Relaxed structures: amorphous Si58B23P19 oxide

A learned potential made each cell by melting and quenching, and DFT then relaxed it at 0 K.

A cell of the glass, with its volume free (B7O66P7Si19), relaxed in r2SCAN+rVV10:
99
Lattice="11.1204 0 0 0 11.1204 0 0 0 11.1204" pbc="T T T"
O 11.119 4.758 0.004
O 5.126 5.625 0.139
O 1.969 2.008 0.154
O 3.968 3.342 0.332
O 10.138 7.308 0.255
O 5.937 8.41 0.308
O 7.66 6.427 0.419
O 6.477 3.482 0.511
O 8.578 1.6 0.628
Si 7.148 9.513 0.625
B 2.979 8.66 0.974
O 0.441 0.287 1.105
Si 8.821 7.257 1.201
O 8.302 8.745 1.44
O 3.047 7.359 1.453
O 6.906 10.851 1.522
O 3.423 9.718 1.7
Si 8.098 0.807 1.941
O 0.191 2.343 2.407
O 9.449 0.102 2.477
O 3.374 5.261 2.604
O 9.175 6.596 2.609
P 3.89 6.706 2.601
O 5.314 6.978 2.616
O 4.074 0.594 2.685
Si 10.918 0.786 2.778
B 3.716 10.433 2.796
B 11.064 3.594 2.888
O 7.365 4.602 2.872
O 7.557 1.832 3.04
O 9.804 4.06 2.983
O 5.31 3.029 3.178
O 0.962 4.455 3.27
Si 8.77 5.243 3.36
O 0.875 10.753 3.393
Si 6.876 3.208 3.524
Si 4.24 1.927 3.591
O 2.846 2.723 3.58
Si 2.509 4.297 3.642
O 3.188 7.332 3.942
O 3.695 9.821 4.1
O 10.484 1.293 4.403
O 1.432 8.86 4.65
B 0.725 10.093 4.551
P 2.934 8.632 4.707
O 4.749 1.372 5.035
O 8.64 5.533 4.956
O 7.155 3.368 5.14
O 2.959 4.928 5.054
O 0.003 10.393 5.65
P 10.205 0.598 5.747
O 9.738 3.428 5.799
Si 8.325 4.22 5.876
O 8.841 0.288 6.138
O 3.342 8.463 6.163
O 1.171 3.842 6.433
O 2.711 1.226 6.521
P 4.17 1.191 6.459
Si 2.373 4.889 6.556
O 11.014 1.464 6.812
Si 10.93 3.094 6.816
O 5.873 6.679 6.825
O 4.801 10.949 6.888
O 1.928 6.419 6.975
O 4.933 2.263 7.317
O 8.071 4.498 7.457
Si 2.688 7.711 7.546
O 3.509 4.43 7.578
P 5.552 7.366 8.06
O 5.841 8.909 8.066
O 10.531 3.731 8.238
O 1.879 8.871 8.337
Si 4.226 3.259 8.414
O 3.999 7.33 8.439
Si 5.195 10.369 8.352
Si 9.107 4.375 8.699
O 6.316 0.192 8.986
O 8.574 0.812 9.256
O 3.292 2.344 9.337
O 9.409 5.851 9.299
O 6.274 6.859 9.332
O 3.874 10.307 9.277
O 5.316 3.965 9.412
B 7.56 11.066 9.5
Si 2.374 9.801 9.6
O 0.981 6.249 9.736
O 8.659 3.364 9.862
O 1.37 11.053 9.93
O 2.219 4.224 10.198
O 10.803 1.719 10.286
Si 9.148 1.899 10.303
O 7.747 9.978 10.312
B 1.178 4.987 10.381
Si 10.583 6.146 10.37
B 2.833 2.972 10.55
O 2.421 8.823 10.886
P 0.871 1.006 10.975
P 5.284 4.027 11.008
Si 6.208 6.831 10.979

A cell of the glass, with its volume free (B8O67P6Si20), relaxed in r2SCAN+rVV10:
101
Lattice="11.3179 0 0 0 11.3179 0 0 0 11.3179" pbc="T T T"
O 7.11 7.589 0.008
B 0.904 8.646 0.036
O 11.175 0.985 0.108
Si 5.449 7.801 0.246
O 6.204 1.787 0.362
O 3.844 0.901 0.777
B 6.911 6.436 0.759
Si 7.319 0.704 0.852
O 5.042 9.138 1.045
O 5.573 6.387 1.128
O 7.887 5.549 1.154
O 0.442 8.574 1.327
Si 10.258 1.036 1.428
O 8.685 1.44 1.351
O 10.302 10.812 1.913
O 6.669 11.063 1.97
Si 0.223 9.838 2.324
Si 5.503 10 2.344
O 10.982 2.142 2.381
O 1.552 10.787 2.378
B 0.893 2.544 2.586
P 8.118 5.3 2.685
O 2.03 2.882 2.871
O 7.192 4.017 2.972
O 9.495 5.178 3.099
O 4.274 10.761 3.06
O 7.238 6.435 3.326
O 6.168 8.913 3.357
Si 2.723 10.784 3.502
O 11.025 9.312 3.756
Si 7.121 7.857 4.067
O 2.467 9.278 4.094
O 7.329 1.944 4.289
O 8.615 8.404 4.255
O 8.958 10.994 4.371
P 6.962 3.48 4.451
O 2.34 0.571 4.61
O 5.416 3.621 4.637
Si 9.685 9.551 4.622
O 9.898 2.044 4.933
Si 8.586 1.119 5.009
O 3.679 7.281 5.056
B 2.35 1.801 5.234
P 2.794 8.392 5.324
O 1.176 2.469 5.539
O 7.755 4.188 5.455
O 6.46 7.479 5.542
O 3.559 2.236 5.7
O 1.364 8.002 5.862
Si 4.49 3.499 6.031
Si 10.978 2.462 6.068
O 10.237 9.353 6.142
O 7.188 9.658 6.26
O 3.38 9.477 6.357
O 8.06 0.811 6.505
O 3.525 4.681 6.569
O 10.431 3.868 6.719
P 6.851 8.245 6.814
Si 0.358 8.957 6.768
O 1.221 10.324 6.939
O 5.671 3.258 7.139
B 2.575 10.396 7.074
O 10.816 1.37 7.208
O 8.165 7.583 7.332
Si 7.263 10.975 7.269
O 5.802 0.184 7.611
B 8.162 6.24 7.7
O 3.183 0.053 7.8
O 6.968 5.61 7.792
O 4.223 6.81 7.891
O 5.877 8.395 7.911
Si 3.306 5.517 7.964
O 9.372 5.667 7.959
O 8.273 3.424 8.071
Si 6.741 4.016 8.089
P 9.706 4.12 8.093
O 0.152 8.149 8.149
O 1.799 6.022 8.388
B 10.714 1.008 8.492
O 8.04 10.29 8.498
Si 4.569 11.244 8.645
O 2.662 8.504 8.739
Si 4.318 8.212 8.809
Si 1.412 7.501 8.975
O 0.494 0.44 9.073
O 9.473 1.001 9.12
O 10.499 3.745 9.249
O 3.777 4.512 9.157
O 4.642 9.809 9.312
O 6.074 3.907 9.571
O 4.753 1.129 9.729
Si 8.816 10.962 9.733
B 4.729 3.901 9.875
O 4.596 7.513 10.27
O 10.084 10.137 10.304
Si 0.156 11.022 10.463
O 1.021 7.541 10.566
O 1.241 9.92 10.883
O 7.7 11.163 10.864
O 4.304 3.162 10.979
P 4.696 1.674 11.21

A cell of the glass, with its volume free (B7O66P7Si19), relaxed in r2SCAN+rVV10:
99
Lattice="10.9999 0 0 0 10.9999 0 0 0 10.9999" pbc="T T T"
O 6.683 10.642 0.006
Si 0.361 9.404 0.085
Si 5.42 0.755 0.347
O 6.915 1.886 0.412
O 4.223 10.647 0.541
O 9.418 4.832 0.619
O 1.801 9.821 0.617
O 8.925 0.348 0.979
O 10.284 9.403 1.287
Si 4.906 6.565 1.367
Si 2.855 10.754 1.351
O 2.366 1.304 1.557
O 3.505 7.384 1.595
B 9.298 10.206 1.746
O 6.172 7.353 1.92
O 4.792 5.074 2.015
O 5.21 1.272 2.074
P 9.089 4.894 2.163
O 7.708 5.558 2.184
O 8.796 3.342 2.449
O 2.13 3.472 2.63
O 3.029 10.212 2.848
P 1.846 1.934 2.921
B 7.017 6.698 2.946
O 8.669 9.991 2.91
O 10.183 5.442 2.954
Si 2.757 7.473 3.054
O 1.282 8.168 3.133
O 0.466 1.56 3.209
P 5.774 0.887 3.445
O 7.291 1.205 3.45
O 6.408 3.532 3.532
Si 5.387 4.765 3.524
O 2.435 5.97 3.478
O 7.997 7.522 3.493
Si 7.817 2.793 3.614
O 5.531 10.354 3.656
Si 2.555 4.448 3.87
O 2.905 1.629 4.013
O 6.149 6.095 3.988
Si 8.737 8.787 4.019
O 3.812 8.217 4.095
Si 3.98 9.821 4.068
B 0.533 8.068 4.283
O 4.092 4.261 4.397
O 10.275 8.514 4.391
O 5.178 1.55 4.695
O 8.554 2.895 5.025
O 1.493 4.073 5.044
O 1.148 7.555 5.424
O 8.01 9.299 5.387
O 3.553 10.624 5.42
Si 3.685 1.295 5.576
O 2.399 2.128 6.32
B 8.316 3.121 6.335
P 1.518 3.395 6.441
O 3.474 7.774 6.739
O 5.719 9.255 6.743
O 7.701 4.291 6.767
Si 1.849 7.885 6.806
Si 7.335 9.349 6.819
O 4.529 1.39 7.092
O 0.222 3.228 7.071
O 2.417 4.495 7.2
O 8.542 2.172 7.279
O 1.506 9.401 7.292
O 7.809 10.7 7.541
Si 4.463 8.724 7.583
O 7.681 8.073 7.825
O 10.4 0.5 7.947
O 1.385 6.924 8.03
Si 8.829 0.824 8.067
B 2.306 10.216 8.065
Si 7.108 4.199 8.274
B 3.234 4.404 8.263
O 3.627 9.907 8.297
O 6.156 2.946 8.417
O 9.997 7.833 8.364
Si 4.761 2.122 8.516
O 6.164 5.554 8.558
O 1.696 0.268 8.66
O 3.634 3.267 8.827
O 3.69 5.645 8.773
O 5.033 7.743 8.809
B 0.328 0.1 8.854
Si 0.23 7.043 9.118
P 8.618 8.051 9.074
P 5.003 6.278 9.232
O 8.294 4.21 9.361
O 10.67 5.579 9.506
O 8.465 1.055 9.657
O 4.863 1.332 9.911
O 8.351 6.718 9.867
O 8.54 9.21 9.944
O 10.904 10.484 9.982
Si 9.195 5.303 10.115
O 0.553 7.919 10.434
O 5.095 6.248 10.735
P 7.816 0.714 10.997

A cell of the glass, with its volume free (B8O67P6Si20), relaxed in r2SCAN+rVV10:
101
Lattice="11.3035 0 0 0 11.3035 0 0 0 11.3035" pbc="T T T"
O 9.681 10.929 0.07
O 10.068 4.77 0.199
O 4.854 9.904 0.173
Si 10.132 6.41 0.275
P 3.488 4.989 0.554
O 3.527 3.549 0.711
Si 4.642 0.086 0.796
O 2.066 5.6 0.834
O 7.853 9.493 0.825
O 3.036 0.296 0.886
O 8.787 6.983 0.922
O 0.122 6.883 1.122
Si 7.472 7.906 1.154
P 8.781 10.613 1.334
O 4.588 5.773 1.374
B 1.45 6.703 1.379
O 8.137 0.481 1.911
O 0.791 10.671 1.925
Si 2.087 0.309 2.174
O 5.303 0.511 2.206
O 2.142 7.549 2.204
O 9.7 9.802 2.302
O 6.867 7.602 2.573
O 1.614 1.778 2.671
Si 4.794 5.645 3.01
O 5.905 9.725 2.968
Si 11.118 10.049 3.049
B 5.838 11.042 3.208
O 3.452 4.848 3.433
O 6.114 4.767 3.43
O 2.873 10.954 3.439
O 0.243 8.626 3.645
Si 1.577 7.714 3.745
O 4.841 7.046 3.761
Si 5.886 8.346 3.876
B 1.773 2.224 3.958
O 1.182 6.174 4.117
O 1.392 3.5 4.245
B 7.099 4.984 4.333
O 10.946 11.123 4.259
O 6.205 0.3 4.417
Si 2.144 4.901 4.392
O 7.855 6.054 4.528
B 2.745 0.116 4.743
O 2.581 8.357 4.794
O 2.299 1.411 4.955
O 7.127 8.263 4.991
O 4.839 9.092 5.055
B 3.535 9.29 5.177
O 7.377 3.916 5.254
B 7.912 7.214 5.275
O 8.667 0.518 5.386
Si 10.081 11.075 5.625
Si 7.086 0.434 5.735
O 3.059 10.527 5.702
O 2.76 5.147 5.852
O 9.951 9.532 6.052
O 6.565 1.903 6.338
O 5.157 4.047 6.294
O 8.753 7.236 6.349
P 6.543 3.4 6.409
O 10.844 0.596 6.818
O 0.309 3.97 7
Si 3.726 4.616 6.96
O 6.962 10.743 6.991
Si 9.523 8.418 7.143
O 3.181 3.3 7.672
O 7.14 3.828 7.766
O 10.746 7.607 7.832
O 3.993 5.886 7.897
O 1.614 1.162 7.976
P 0.416 0.168 8.05
O 0.759 10.066 8.126
O 8.641 9.171 8.271
P 0.177 4.279 8.413
O 5.291 1.033 8.52
Si 7.527 10.344 8.456
Si 2.284 2.448 8.675
O 0.49 5.742 8.86
B 10.908 6.84 8.918
O 10.054 3.977 8.983
O 8.294 0.308 9.189
O 10.918 0.708 9.29
O 1.144 3.421 9.338
Si 6.625 4.227 9.298
O 6.103 5.738 9.298
Si 4.589 6.338 9.324
O 6.391 9.748 9.4
O 4.52 7.92 9.59
P 4.856 1.767 9.698
O 5.41 3.246 9.715
O 3.302 1.929 9.822
O 10.231 7.04 10.077
Si 9.54 0.693 10.151
O 7.842 4.101 10.299
O 3.711 5.514 10.405
Si 5.554 8.867 10.447
Si 9.397 3.735 10.469
O 9.476 2.17 10.808
O 5.283 1.18 11.055
O 6.413 7.741 11.236
